Relaxed surfaces of Hf7Cu10 (Cmce)

Miller indices refer to the conventional cell with roughly a = 12.5 Å, b = 9.2 Å, c = 9.2 Å. A slab's termination, or an adsorbate's site, needn't be the most stable one. Unless it was free, the lattice is the bulk crystal's, which may come from another functional.

A (001) slab with H added as an adsorbate (Cu20HHf14), relaxed in RPBE with the first 18 atoms held:
35
Lattice="7.9118 0 0 -2.3788 7.5457 0 0 0 23.5533" pbc="T T F"
Cu 1.935 2.639 6.479
Cu 2.896 0.338 7.124
Cu -0.548 2.864 7.124
Hf 0.179 0.244 7.259
Hf 4.698 2.321 7.328
Hf 0.801 5.179 7.328
Cu 5.745 5.021 7.436
Cu 3.061 6.989 7.436
Cu 3.308 4.512 8.14
Hf 1.725 2.352 9.005
Cu 6.507 1.226 9.134
Cu -0.787 6.575 9.134
Hf 4.033 0.105 9.555
Hf -1.113 3.878 9.555
Cu 4.358 2.802 9.976
Cu 1.362 4.999 9.976
Hf 4.491 6.125 10.105
Cu 0.588 0.802 10.948
Cu 3.174 1.102 11.887
Cu 0.091 3.357 11.879
Hf 2.757 3.753 11.915
Hf 5.935 1.459 11.977
Cu 5.431 4.201 12.01
Hf -0.403 6.1 11.967
Cu 2.37 6.433 12.001
Cu 4.945 6.767 12.678
Hf 1.024 1.422 13.597
Cu 4.121 2.547 13.912
Cu 1.185 4.668 13.897
Hf 6.656 3.529 14.317
Hf 1.444 7.394 14.297
Hf 3.89 5.28 14.486
Cu -1.214 6.306 14.544
Cu 6.454 0.686 14.653
H 3.079 6.927 15.517

A (001) slab with H added as an adsorbate (Cu20HHf14), relaxed in RPBE with the first 20 atoms held:
35
Lattice="7.9118 0 0 -2.3788 7.5457 0 0 0 23.5533" pbc="T T F"
Cu 6.359 0.708 6.518
Cu -1.236 6.277 6.518
Hf 3.848 5.248 6.567
Hf 6.629 3.539 6.802
Hf 1.382 7.386 6.802
Cu 4.114 2.523 7.166
Cu 1.169 4.683 7.166
Hf 1.04 1.418 7.443
Cu 4.944 6.743 8.365
Hf 5.966 1.427 9.149
Hf 2.767 3.773 9.149
Cu 5.404 4.208 9.091
Hf -0.433 6.119 9.149
Cu 2.389 6.419 9.091
Cu 3.144 1.127 9.208
Cu 0.129 3.338 9.208
Cu 0.588 0.802 10.105
Hf 4.491 6.125 10.948
Cu 4.358 2.802 11.078
Cu 1.362 4.999 11.078
Hf 4.07 0.097 11.482
Hf -1.145 3.948 11.517
Cu 6.585 1.263 11.9
Hf 1.703 2.34 12.007
Cu -0.819 6.674 12
Cu 3.333 4.452 12.897
Cu 3.101 6.898 13.547
Cu 5.719 5.111 13.628
Hf 0.823 5.213 13.704
Hf 4.798 2.269 13.752
Hf 0.112 0.381 13.914
Cu 2.881 0.382 13.898
Cu -0.546 2.978 14.037
Cu 2.009 2.713 14.517
H 6.58 1.678 14.887

A (001) slab with H added as an adsorbate (Cu20HHf14), relaxed in RPBE with the first 18 atoms held:
35
Lattice="7.9118 0 0 -2.3788 7.5457 0 0 0 23.5533" pbc="T T F"
Cu 1.935 2.639 6.479
Cu 2.896 0.338 7.124
Cu -0.548 2.864 7.124
Hf 0.179 0.244 7.259
Hf 4.698 2.321 7.328
Hf 0.801 5.179 7.328
Cu 5.745 5.021 7.436
Cu 3.061 6.989 7.436
Cu 3.308 4.512 8.14
Hf 1.725 2.352 9.005
Cu 6.507 1.226 9.134
Cu -0.787 6.575 9.134
Hf 4.033 0.105 9.555
Hf -1.113 3.878 9.555
Cu 4.358 2.802 9.976
Cu 1.362 4.999 9.976
Hf 4.491 6.125 10.105
Cu 0.588 0.802 10.948
Cu 3.165 1.103 11.875
Cu 0.102 3.352 11.872
Hf 2.749 3.759 11.92
Hf -0.41 6.102 11.938
Hf 5.952 1.437 11.957
Cu 5.42 4.184 11.988
Cu 2.364 6.433 12.001
Cu 4.957 6.733 12.714
Hf 1.055 1.392 13.655
Cu 4.129 2.544 13.899
Cu 1.171 4.698 13.913
Hf 6.639 3.562 14.268
Hf 1.343 7.407 14.296
Hf 3.848 5.244 14.508
Cu 6.342 0.712 14.554
Cu -1.243 6.257 14.634
H 1.948 0.358 15.221
